Relaxed structures from a DFT study of cleavage through a sheet of Cd on Cu sites in the (111) plane of Cu (Fm-3m); 4.52 Cd per nm² or 1 per 4 primitive cells of the plane, neutral cell, cut between atomic planes 2.06 Å apart

They can include metastable forms, forms that only their symmetry keeps from distorting, and reference structures, such as a clean host or a free molecule. Many lattices were held, and may come from another functional. Learned potentials proposed many of the starting structures, and made any amorphous part.

A slab (1 Cd and 27 Cu atoms), relaxed in r2SCAN with the first 4 atoms held:
28
Lattice="5.0534 0 0 2.5267 4.3764 0 0 0 24.9" pbc="T T F"
Cu 1.264 0.729 12.439
Cu 3.791 0.729 12.439
Cu 2.528 2.917 12.439
Cu 5.054 2.917 12.439
Cu 1.264 0.729 6.29
Cu 3.791 0.728 6.289
Cu 2.528 2.917 6.289
Cu 5.055 2.917 6.289
Cu 2.528 1.458 8.332
Cu 5.054 1.458 8.332
Cu 3.791 3.646 8.332
Cu 6.318 3.646 8.331
Cu 1.264 2.188 10.383
Cu 3.791 2.187 10.383
Cu 2.528 4.375 10.383
Cu 5.055 4.375 10.383
Cu 2.525 1.456 14.5
Cu 5.057 1.456 14.5
Cu 3.791 3.649 14.5
Cu 6.318 3.646 14.491
Cu 3.791 2.187 16.535
Cu 0.005 0.002 16.553
Cu 2.523 0.002 16.553
Cu 1.264 2.182 16.553
Cu 3.791 0.729 18.576
Cu 2.528 2.916 18.576
Cu 5.054 2.916 18.576
Cd 1.264 0.729 19.357

A periodic cell of the crystal with a sheet of the guest (CdCu27), relaxed in r2SCAN with its height free:
{"group": "R-3m", "cell": {"a": 5.053, "c": 43.973}, "sites": [["Cd", "3a", 0, 0, 0], ["Cu", "6c", 0, 0, 0.143], ["Cu", "6c", 0, 0, 0.2854], ["Cu", "6c", 0, 0, 0.4301], ["Cu", "9e", 0, 0.5, 0], ["Cu", "18h", 0.0007, 0.5003, 0.8567], ["Cu", "18h", 0.0012, 0.5006, 0.4294], ["Cu", "18h", 0.0057, 0.5029, 0.2835]]}
